Relaxed structures: Im-3m Na(110) on P63/mmc AlTi4N3(0001)

5 cells of Na(110) on 8 of AlTi4N3(0001), with [1-10] along [11-20]; the film is strained by +0.7% and −1.3% in the plane and +0.8% along its normal. The learned potential PET-MAD placed the film on the substrate, for up to three pairs of terminations. DFT then relaxed up to 6 Å on each side of the interface, with the rest of the substrate held and the rest of the film rigid, and the same atoms of each slab alone.

The interface (Al8N24Na20Ti32), relaxed in r2SCAN+rVV10:
84
Lattice="-5.957 0 0 2.9785 -10.3178 0 0 0 34.56" pbc="T T F"
Al -1.493 -9.463 6.609
Al 1.485 -9.463 6.609
Al -2.982 -6.883 6.609
Al -0.004 -6.883 6.609
Al -4.472 -4.304 6.609
Al -1.493 -4.304 6.609
Al -2.982 -1.724 6.609
Al -0.004 -1.724 6.609
Ti -1.493 -7.74 8.83
Ti 1.485 -7.74 8.83
Ti -2.983 -5.16 8.83
Ti -0.004 -5.16 8.83
Ti -4.472 -2.581 8.83
Ti -1.493 -2.581 8.83
Ti -2.983 -0.001 8.83
Ti -0.004 -0.001 8.83
N -2.982 -8.599 9.983
N -0.004 -8.599 9.983
N -1.493 -6.019 9.983
N 1.486 -6.019 9.983
N -2.982 -3.44 9.983
N -0.004 -3.44 9.983
N -4.471 -0.861 9.983
N -1.493 -0.861 9.983
Ti -1.496 -9.459 11.179
Ti 1.482 -9.459 11.179
Ti -2.985 -6.88 11.179
Ti -0.007 -6.88 11.179
Ti -4.474 -4.3 11.179
Ti -1.496 -4.3 11.179
Ti -2.985 -1.721 11.179
Ti -0.007 -1.721 11.179
N -1.493 -7.739 12.415
N 1.485 -7.738 12.415
N -2.983 -5.159 12.415
N -0.004 -5.159 12.415
N -4.472 -2.58 12.415
N -1.493 -2.579 12.415
N -2.983 0 12.415
N -0.004 -0.001 12.415
Ti -2.987 -8.599 13.675
Ti -0.001 -8.599 13.675
Ti -1.493 -6.015 13.671
Ti 1.484 -6.02 13.681
Ti -2.982 -3.439 13.675
Ti -0.005 -3.441 13.676
Ti -4.471 -0.86 13.678
Ti -1.494 -0.858 13.675
N -1.491 -9.464 14.892
N 1.488 -9.457 14.896
N -2.987 -6.879 14.893
N 0 -6.88 14.895
N -4.471 -4.308 14.897
N -1.489 -4.296 14.892
N -2.987 -1.719 14.894
N 0.001 -1.722 14.895
Ti 0.001 -10.313 16.01
Ti -1.495 -7.741 15.975
Ti 1.486 -7.736 16.025
Ti -2.967 -5.157 16.001
Ti -0.008 -5.161 16.015
Ti -4.471 -2.595 16.008
Ti -1.495 -2.566 15.992
Ti -5.954 -0.003 16.005
Na 1.712 -9.574 18.867
Na -1.21 -7.491 18.9
Na -4.218 -5.495 18.872
Na -1.215 -3.504 18.885
Na -4.221 -1.302 18.866
Na -1.311 -9.593 21.979
Na 1.665 -7.535 22.003
Na -1.313 -5.481 22.006
Na -4.29 -3.412 21.973
Na -1.312 -1.35 21.965
Na 1.648 -9.6 25.028
Na -1.33 -7.536 25.028
Na -4.308 -5.473 25.028
Na -1.33 -3.409 25.028
Na -4.309 -1.345 25.028
Na -1.33 -9.596 28.006
Na 1.649 -7.532 28.006
Na -1.33 -5.468 28.006
Na -4.308 -3.405 28.006
Na -1.33 -1.341 28.006

The strained slab of Im-3m Na(110) alone (Na20), relaxed in r2SCAN+rVV10:
20
Lattice="-5.957 0 0 2.9785 -10.3178 0 0 0 22.4" pbc="T T F"
Na 1.661 -9.609 6.785
Na -1.318 -7.545 6.785
Na -4.296 -5.481 6.785
Na -1.318 -3.418 6.785
Na -4.296 -1.354 6.785
Na -1.329 -9.605 9.684
Na 1.649 -7.542 9.684
Na -1.329 -5.478 9.684
Na -4.308 -3.414 9.684
Na -1.329 -1.351 9.684
Na 1.647 -9.602 12.637
Na -1.332 -7.538 12.637
Na -4.31 -5.475 12.637
Na -1.332 -3.411 12.637
Na -4.31 -1.348 12.637
Na -1.332 -9.598 15.616
Na 1.647 -7.534 15.616
Na -1.332 -5.471 15.616
Na -4.31 -3.407 15.616
Na -1.332 -1.343 15.616

The interface (Al8N24Na20Ti32), relaxed in r2SCAN+rVV10:
84
Lattice="-5.957 0 0 2.9785 -10.3178 0 0 0 34.56" pbc="T T F"
Ti -1.487 -7.744 6.755
Ti 1.491 -7.744 6.755
Ti -2.977 -5.165 6.755
Ti 0.002 -5.165 6.755
Ti -4.466 -2.586 6.755
Ti -1.487 -2.586 6.755
Ti -2.977 -0.006 6.755
Ti 0.002 -0.006 6.755
N -1.488 -9.459 7.889
N 1.49 -9.459 7.889
N -2.977 -6.879 7.889
N 0.001 -6.879 7.889
N -4.466 -4.3 7.889
N -1.488 -4.3 7.889
N -2.977 -1.72 7.889
N 0.001 -1.72 7.889
Ti -2.978 -8.599 9.12
Ti 0 -8.599 9.12
Ti -1.489 -6.02 9.12
Ti 1.49 -6.02 9.12
Ti -2.978 -3.44 9.12
Ti 0 -3.44 9.12
Ti -4.467 -0.861 9.12
Ti -1.489 -0.861 9.12
N -1.485 -7.739 10.358
N 1.494 -7.739 10.358
N -2.974 -5.16 10.358
N 0.004 -5.16 10.358
N -4.463 -2.581 10.358
N -1.485 -2.581 10.358
N -5.953 -0.001 10.358
N -2.974 -0.001 10.358
Ti -1.484 -9.462 11.605
Ti 1.491 -9.462 11.605
Ti -2.975 -6.884 11.606
Ti 0.003 -6.882 11.607
Ti -4.464 -4.304 11.606
Ti -1.486 -4.304 11.606
Ti -2.975 -1.723 11.606
Ti 0.004 -1.726 11.603
N -2.975 -8.598 12.805
N 0.004 -8.6 12.816
N -1.487 -6.02 12.814
N 1.494 -6.02 12.814
N -2.975 -3.438 12.807
N 0.004 -3.445 12.814
N -4.458 -0.862 12.811
N -1.492 -0.861 12.81
Ti -2.974 -10.313 13.939
Ti 0.004 -10.317 13.984
Ti -1.491 -7.741 13.963
Ti 1.5 -7.741 13.964
Ti 0.005 -5.166 13.973
Ti -2.974 -5.149 13.963
Ti -4.457 -2.581 13.962
Ti -1.491 -2.581 13.96
Al 0.003 -1.689 16.101
Al -1.546 -9.472 16.197
Al 1.555 -9.473 16.196
Al 0.004 -6.988 16.18
Al -2.968 -6.771 16.182
Al -4.505 -4.29 16.208
Al -1.438 -4.284 16.206
Al -2.971 -1.735 16.249
Na 0.006 -10.083 18.958
Na -2.975 -8.109 18.993
Na 0.003 -5.72 18.991
Na -2.973 -3.795 18.989
Na 0.009 -1.813 19.108
Na 0.013 -7.966 21.904
Na -2.965 -5.908 21.917
Na -2.964 -10.033 22.002
Na 0.012 -3.846 22.02
Na -2.966 -1.776 21.962
Na 0.018 -10.034 25
Na -2.96 -7.97 25
Na 0.018 -5.907 25
Na -2.96 -3.843 25
Na 0.018 -1.78 25
Na -2.96 -10.03 27.978
Na 0.018 -7.966 27.978
Na -2.96 -5.903 27.978
Na 0.018 -3.839 27.978
Na -2.96 -1.776 27.978
